Relaxed crystal structures

Mg(CN)2 (P-43m), relaxed in r2SCAN:
{"group": "P-43m", "cell": {"a": 6.193}, "sites": [["Mg", "1a", 0, 0, 0], ["Mg", "1b", 0.5, 0.5, 0.5], ["C", "4e", 0.2026, 0.2026, 0.2026], ["N", "4e", 0.3104, 0.3104, 0.3104]]}

BeB2C2 (Pmmn), relaxed in r2SCAN:
{"group": "Pmmn", "origin": 2, "cell": {"a": 6.134, "b": 5.414, "c": 4.684}, "sites": [["Be", "4f", 0.4535, 0.25, 0.3179], ["C", "2a", 0.25, 0.25, 0.6452], ["B", "2a", 0.25, 0.25, -0.0204], ["B", "4e", 0.25, -0.0017, 0.4929], ["C", "4e", 0.25, 0.0071, 0.1615], ["C", "2b", 0.25, 0.75, 0.667], ["B", "2b", 0.25, 0.75, 0.002]]}

BeB2C2 (P-3m1), relaxed in r2SCAN:
{"group": "P-3m1", "cell": {"a": 2.685, "c": 6.315}, "sites": [["Be", "1a", 0, 0, 0], ["B", "2d", "1/3", "2/3", 0.7539], ["C", "2d", "1/3", "2/3", 0.2232]]}

BeB2C2 (I-42d), relaxed in r2SCAN:
{"group": "I-42d", "cell": {"a": 3.981, "c": 7.891}, "sites": [["Be", "4a", 0, 0, 0], ["B", "8c", 0, 0, 0.2599], ["C", "8d", 0.2526, 0.25, 0.125]]}

BeB2C2 (P-421m), relaxed in r2SCAN:
{"group": "P-42_1m", "cell": {"a": 4.724, "c": 2.808}, "sites": [["Be", "2a", 0, 0, 0], ["C", "4e", 0.2085, 0.7085, 0.2466], ["B", "4e", 0.3478, 0.8478, 0.7278]]}

Be2SiC2 (Ibca), relaxed in r2SCAN:
{"group": "Ibca", "cell": {"a": 8.763, "b": 8.753, "c": 8.714}, "sites": [["Si", "16f", 0.3777, 0.1403, 0.3767], ["Be", "16f", 0.3856, 0.3877, 0.1488], ["Be", "16f", 0.1453, 0.3746, 0.3959], ["C", "8b", 0.25, 0.25, 0.25], ["C", "8c", 0.9759, 0, 0.25], ["C", "8d", 0.25, 0.9767, 0], ["C", "8e", 0, 0.25, 0.9912]]}

BeAl2C2 (P3m1), relaxed in r2SCAN:
{"group": "P3m1", "cell": {"a": 3.124, "c": 5.433}, "sites": [["Al", "1a", 0, 0, 0], ["C", "1b", "1/3", "2/3", 0.2454], ["Be", "1c", "2/3", "1/3", 0.3015], ["Al", "1b", "1/3", "2/3", 0.6196], ["C", "1c", "2/3", "1/3", 0.768]]}

MgB2C2 (P-3m1), relaxed in r2SCAN:
{"group": "P-3m1", "cell": {"a": 2.818, "c": 5.359}, "sites": [["Mg", "1a", 0, 0, 0], ["B", "2d", "1/3", "2/3", 0.6401], ["C", "2d", "1/3", "2/3", 0.2943]]}

MgB2C2 (Pnma), relaxed in r2SCAN:
{"group": "Pnma", "cell": {"a": 7.052, "b": 2.799, "c": 7.352}, "sites": [["Mg", "4c", 0.243, 0.75, 0.3352], ["B", "4c", 0.0426, 0.25, 0.1213], ["B", "4c", 0.3907, 0.75, 0.0638], ["C", "4c", 0.4782, 0.25, 0.1547], ["C", "4c", 0.1477, 0.75, 0.0496]]}
